Relaxed structures from a DFT study of these cases:
- the reaction C4H7O* + H2 → butanal + H* at a full inhibitor layer of butanal (bound by butanal → C4H7O* + ½ H2; 4.0 per nm²) on bare W(110)
- H2 adsorbed on a full inhibitor layer of butanal (bound by butanal → C4H7O* + ½ H2; 4.0 per nm²) on bare W(110)

They can include metastable forms and reference structures, such as a clean host or a free molecule. Learned potentials proposed many of the starting structures, and made any amorphous part.

A slab (C20H36O5W84), relaxed in r2SCAN+rVV10 with the first 42 atoms held:
145
Lattice="12.9382 0 0 -5.9863 11.47 0 0 0 27.5" pbc="T T F"
W 3.862 0.273 6
W 11.586 0.819 6
W 6.373 1.365 6
W 1.159 1.912 6
W 8.883 2.458 6
W 3.669 3.004 6
W -1.545 3.55 6
W 6.179 4.096 6
W 0.965 4.643 6
W 8.69 5.189 6
W 3.476 5.735 6
W -1.738 6.281 6
W 5.986 6.827 6
W 0.772 7.374 6
W 8.497 7.92 6
W 3.283 8.466 6
W -1.931 9.012 6
W 5.793 9.558 6
W 0.579 10.104 6
W -4.635 10.651 6
W 3.09 11.197 6
W 0 0 8.235
W 7.724 0.546 8.235
W 2.51 1.092 8.235
W 10.235 1.639 8.235
W 5.021 2.185 8.235
W -0.193 2.731 8.235
W 7.531 3.277 8.235
W 2.317 3.823 8.235
W 10.042 4.37 8.235
W 4.828 4.916 8.235
W -0.386 5.462 8.235
W 7.338 6.008 8.235
W 2.124 6.554 8.235
W -3.09 7.101 8.235
W 4.635 7.647 8.235
W -0.579 8.193 8.235
W 7.145 8.739 8.235
W 1.931 9.285 8.235
W -3.283 9.832 8.235
W 4.441 10.378 8.235
W -0.772 10.924 8.235
W 6.386 1.354 10.424
W 8.687 5.184 10.414
W -1.937 9.009 10.414
W 3.863 0.267 10.492
W 11.59 0.851 10.47
W 1.172 1.896 10.492
W 8.893 2.483 10.47
W 3.663 2.998 10.516
W -1.544 3.563 10.454
W 6.183 4.086 10.489
W 0.966 4.651 10.468
W 3.487 5.719 10.489
W -1.744 6.294 10.473
W 5.974 6.825 10.507
W 0.768 7.381 10.455
W 8.492 7.916 10.483
W 3.264 8.453 10.462
W 5.796 9.56 10.495
W 0.559 10.082 10.473
W -4.645 10.647 10.513
W 3.097 11.195 10.454
W 7.703 0.55 12.589
W 10.203 1.631 12.598
W 7.548 3.247 12.584
W 2.271 3.822 12.649
W -0.381 5.466 12.557
W 7.306 5.979 12.648
W -3.087 7.09 12.551
W 4.599 7.658 12.647
W 1.959 9.325 12.602
W -3.313 9.809 12.645
W 4.418 10.401 12.616
W -0.768 10.906 12.574
W 12.889 0.02 12.674
W 5.006 2.144 12.671
W -0.193 2.794 12.751
W 10.022 4.371 12.768
W 4.818 4.905 12.823
W 2.116 6.606 12.76
W -0.594 8.194 12.777
W 7.153 8.691 12.844
W 2.487 1.069 12.851
H 11.211 0.218 13.76
O 1.181 0.426 14.413
C -1.182 4.239 14.449
O 3.492 4.265 14.376
C 1.145 8.081 14.441
O 5.794 8.106 14.395
C 4.452 3.291 14.63
C 6.759 7.132 14.633
C -3.843 10.918 14.638
C 4.021 1.89 14.663
O 10.394 4.401 14.694
H -0.63 5.196 14.691
C 6.346 5.722 14.65
O -0.212 8.231 14.706
H 1.698 9.06 14.66
C -4.276 9.515 14.663
H 2.929 1.898 14.885
C -0.49 3.029 14.93
H 5.257 5.713 14.88
C 1.895 6.914 14.941
H 7.581 9.524 14.919
H 11.712 2.309 15.306
H 7.146 3.82 15.339
H 1.201 6.165 15.331
H -3.475 7.597 15.312
H 5.138 3.592 15.415
H 7.443 7.423 15.424
H -3.15 11.206 15.422
H -1.174 11.462 15.387
H -2.398 8.943 15.528
H 5.86 1.36 15.617
H 1.348 3.962 15.551
C 7.156 4.879 15.638
H 8.207 5.174 15.565
H 3.636 7.996 15.592
C -3.449 8.654 15.621
C 4.81 1.053 15.675
C 0.621 3.244 15.944
H 3.624 6.298 16.037
C 2.992 7.188 15.952
H 1.158 2.3 16.077
C 4.297 1.22 17.105
C 6.676 5.029 17.081
C -3.891 8.789 17.077
H 3.254 0.906 17.196
H -0.427 4.687 17.188
H 5.634 4.716 17.195
H 8.003 8.496 17.212
C 0.095 3.732 17.293
C 2.427 7.546 17.326
H 1.803 8.441 17.269
H 4.347 2.267 17.413
H 6.736 6.073 17.401
H -3.799 9.825 17.414
H -0.612 3.017 17.72
H 1.805 6.735 17.714
H -3.276 8.167 17.731
H 4.89 0.632 17.808
H 7.286 4.433 17.762
H 0.909 3.872 18.009
H 3.226 7.737 18.047
